Relaxed structures: Fm-3m Ag(111) on P2/c GdTaO4(010)

11 cells of Ag(111) on 3 of GdTaO4(010), with [1-21] along [100]; the film is strained by +4.1% and −1.3% in the plane and −0.9% along its normal. The learned potential PET-MAD placed the film on the substrate, for up to three pairs of terminations. DFT then relaxed up to 6 Å on each side of the interface, with the rest of the substrate held and the rest of the film rigid, and the same atoms of each slab alone.

The interface (Ag55Gd24O96Ta24), relaxed in r2SCAN+rVV10:
199
Lattice="5.141 0 0 1.8568 15.8687 0 0 0 46.08" pbc="T T F"
O 4.016 2.881 6.805
O 2.053 5.063 6.804
O 4.636 8.17 6.805
O 2.672 10.352 6.804
O 5.254 13.46 6.805
O 3.29 15.642 6.804
Gd 5.294 1.325 7.76
Gd 5.913 6.614 7.76
Gd 6.532 11.904 7.76
Ta 3.032 3.969 7.91
Ta 3.651 9.259 7.91
Ta 4.27 14.548 7.91
O 1.66 2.725 8.648
O 2.279 8.015 8.648
O 2.898 13.304 8.648
O 4.407 5.21 8.65
O 5.026 10.5 8.65
O 5.644 15.789 8.65
O 1.393 0.063 9.456
O 4.055 2.581 9.456
O 2.012 5.353 9.456
O 4.674 7.87 9.456
O 2.631 10.642 9.456
O 5.293 13.16 9.456
Ta 2.725 1.322 10.144
Ta 3.344 6.611 10.144
Ta 3.962 11.901 10.144
Gd 0.464 3.968 10.494
Gd 1.083 9.258 10.494
Gd 1.702 14.547 10.494
O 3.907 0.508 11.327
O 1.541 2.136 11.325
O 4.526 5.798 11.327
O 2.16 7.426 11.325
O 5.144 11.087 11.327
O 2.779 12.715 11.325
O 4.216 3.185 12.219
O 1.853 4.75 12.219
O 4.835 8.474 12.219
O 2.472 10.039 12.219
O 5.454 13.764 12.219
O 3.091 15.329 12.219
Gd 0.155 1.322 13.045
Gd 0.774 6.612 13.045
Gd 1.393 11.902 13.045
Ta 3.035 3.967 13.438
Ta 3.654 9.257 13.438
Ta 4.273 14.546 13.438
O 1.701 2.689 14.156
O 4.369 5.245 14.156
O 2.32 7.979 14.156
O 4.988 10.534 14.156
O 2.939 13.269 14.156
O 5.607 15.824 14.156
O 1.391 0.045 14.83
O 4.059 2.6 14.83
O 2.01 5.334 14.83
O 4.678 7.89 14.83
O 2.629 10.624 14.83
O 5.297 13.179 14.83
Ta 2.725 1.322 15.547
Ta 3.344 6.612 15.547
Ta 3.963 11.902 15.547
Gd 0.464 3.967 15.941
Gd 1.083 9.257 15.941
Gd 1.702 14.546 15.941
O 3.907 0.54 16.767
O 1.544 2.105 16.767
O 4.526 5.829 16.767
O 2.163 7.394 16.767
O 5.145 11.119 16.767
O 2.782 12.684 16.767
O 4.216 3.185 17.68
O 1.853 4.75 17.68
O 4.835 8.474 17.68
O 2.472 10.039 17.68
O 5.454 13.764 17.68
O 3.091 15.329 17.68
Gd 0.155 1.322 18.507
Gd 0.774 6.612 18.507
Gd 1.393 11.902 18.507
Ta 3.035 3.967 18.9
Ta 3.654 9.257 18.9
Ta 4.273 14.546 18.9
O 1.701 2.689 19.618
O 4.369 5.245 19.618
O 2.32 7.979 19.618
O 4.988 10.534 19.618
O 2.939 13.269 19.618
O 5.607 15.824 19.618
O 1.391 0.045 20.291
O 4.059 2.6 20.291
O 2.01 5.334 20.291
O 4.678 7.89 20.291
O 2.629 10.624 20.291
O 5.297 13.179 20.291
Ta 2.725 1.322 21.009
Ta 3.344 6.612 21.009
Ta 3.963 11.902 21.009
Gd 0.464 3.967 21.402
Gd 1.083 9.257 21.402
Gd 1.702 14.546 21.402
O 3.907 0.54 22.229
O 1.544 2.105 22.229
O 4.526 5.829 22.229
O 2.163 7.394 22.229
O 5.145 11.119 22.229
O 2.782 12.684 22.229
O 4.207 3.166 23.154
O 1.865 4.769 23.155
O 4.827 8.457 23.156
O 2.481 10.057 23.156
O 5.442 13.745 23.157
O 3.1 15.348 23.156
Gd 0.155 1.323 23.985
Gd 0.778 6.614 23.985
Gd 6.529 11.9 23.986
Ta 3.037 3.967 24.356
Ta 3.654 9.257 24.357
Ta 4.271 14.547 24.358
O 1.718 2.686 25.039
O 4.359 5.249 25.037
O 2.345 7.97 25.045
O 4.962 10.545 25.044
O 2.949 13.265 25.039
O 5.59 15.828 25.04
O 1.349 0.048 25.837
O 4.103 2.598 25.832
O 1.98 5.332 25.837
O 4.73 7.893 25.834
O 2.576 10.621 25.834
O 5.327 13.182 25.839
Ta 2.726 1.324 26.517
Ta 3.359 6.611 26.509
Ta 3.948 11.903 26.509
Gd 0.471 3.963 26.847
Gd 1.084 9.256 26.871
Gd 6.837 14.551 26.85
O 3.718 0.322 27.693
O 1.742 2.336 27.694
O 4.377 5.628 27.683
O 2.363 7.605 27.692
O 4.942 10.903 27.689
O 2.932 12.885 27.687
Ag 2.696 1.241 30.121
Ag 5.173 2.703 30.106
Ag 2.545 4.137 30.08
Ag 5.076 5.548 30.055
Ag 2.397 7.04 30.094
Ag 4.949 8.459 30.123
Ag 2.312 9.908 30.127
Ag 4.846 11.316 30.096
Ag 2.164 12.813 30.055
Ag 4.711 14.228 30.08
Ag 2.078 15.66 30.107
Ag 4.386 1.183 32.4
Ag 1.748 2.619 32.404
Ag 4.241 4.072 32.393
Ag 1.601 5.514 32.371
Ag 4.108 6.944 32.375
Ag 1.488 8.392 32.418
Ag 3.998 9.844 32.411
Ag 1.365 11.294 32.393
Ag 3.866 12.711 32.371
Ag 6.373 14.157 32.392
Ag 3.74 15.603 32.397
Ag 0.911 1.113 34.7
Ag 3.417 2.555 34.7
Ag 0.782 3.998 34.7
Ag 3.287 5.44 34.7
Ag 5.793 6.883 34.7
Ag 3.157 8.326 34.7
Ag 5.663 9.768 34.7
Ag 3.028 11.211 34.7
Ag 5.533 12.653 34.7
Ag 2.898 14.096 34.7
Ag 5.404 15.539 34.7
Ag 2.592 1.056 37.01
Ag 5.098 2.498 37.01
Ag 2.462 3.941 37.01
Ag 4.968 5.384 37.01
Ag 2.333 6.826 37.01
Ag 4.838 8.269 37.01
Ag 2.203 9.711 37.01
Ag 4.709 11.154 37.01
Ag 2.073 12.597 37.01
Ag 4.579 14.039 37.01
Ag 1.943 15.482 37.01
Ag 4.275 1.005 39.337
Ag 1.64 2.448 39.337
Ag 4.145 3.89 39.337
Ag 1.51 5.333 39.337
Ag 4.016 6.775 39.337
Ag 1.38 8.218 39.337
Ag 3.886 9.661 39.337
Ag 6.392 11.103 39.337
Ag 3.756 12.546 39.337
Ag 6.262 13.989 39.337
Ag 3.626 15.431 39.337

The strained slab of Fm-3m Ag(111) alone (Ag55), relaxed in r2SCAN+rVV10:
55
Lattice="5.141 0 0 1.8568 15.8687 0 0 0 22.4" pbc="T T F"
Ag 2.698 1.25 6.591
Ag 5.204 2.69 6.591
Ag 2.568 4.135 6.591
Ag 5.074 5.575 6.59
Ag 2.437 7.02 6.591
Ag 4.945 8.461 6.59
Ag 2.311 9.903 6.589
Ag 4.815 11.347 6.591
Ag 2.181 12.787 6.589
Ag 4.685 14.233 6.59
Ag 2.05 15.674 6.59
Ag 4.386 1.187 8.9
Ag 1.75 2.632 8.9
Ag 4.255 4.074 8.899
Ag 1.619 5.517 8.9
Ag 4.125 6.959 8.899
Ag 1.49 8.403 8.899
Ag 3.996 9.844 8.9
Ag 1.361 11.287 8.899
Ag 3.867 12.73 8.899
Ag 6.372 14.171 8.899
Ag 3.736 15.615 8.899
Ag 0.918 1.122 11.207
Ag 3.424 2.565 11.207
Ag 0.789 4.008 11.207
Ag 3.294 5.45 11.207
Ag 5.8 6.893 11.207
Ag 3.164 8.335 11.207
Ag 5.67 9.778 11.207
Ag 3.035 11.221 11.207
Ag 5.54 12.663 11.207
Ag 2.905 14.106 11.207
Ag 5.41 15.548 11.207
Ag 2.599 1.065 13.518
Ag 5.105 2.508 13.518
Ag 2.47 3.951 13.518
Ag 4.975 5.393 13.518
Ag 2.34 6.836 13.518
Ag 4.845 8.279 13.518
Ag 2.21 9.721 13.518
Ag 4.716 11.164 13.518
Ag 2.08 12.606 13.518
Ag 4.586 14.049 13.518
Ag 1.95 15.492 13.518
Ag 4.282 1.015 15.845
Ag 1.647 2.457 15.845
Ag 4.152 3.9 15.845
Ag 1.517 5.343 15.845
Ag 4.023 6.785 15.845
Ag 1.387 8.228 15.845
Ag 3.893 9.671 15.845
Ag 6.399 11.113 15.845
Ag 3.763 12.556 15.845
Ag 6.269 13.998 15.845
Ag 3.633 15.441 15.845
